Relaxed crystal structures

TaPd2 (Immm), relaxed in PBEsol:
{"group": "Immm", "cell": {"a": 2.849, "b": 8.379, "c": 3.837}, "sites": [["Ta", "2a", 0, 0, 0], ["Pd", "4g", 0, 0.3347, 0]]}

TaPt (P4/mmm), relaxed in PBEsol:
{"group": "P4/mmm", "cell": {"a": 2.79, "c": 4.08}, "sites": [["Ta", "1a", 0, 0, 0], ["Pt", "1d", 0.5, 0.5, 0.5]]}
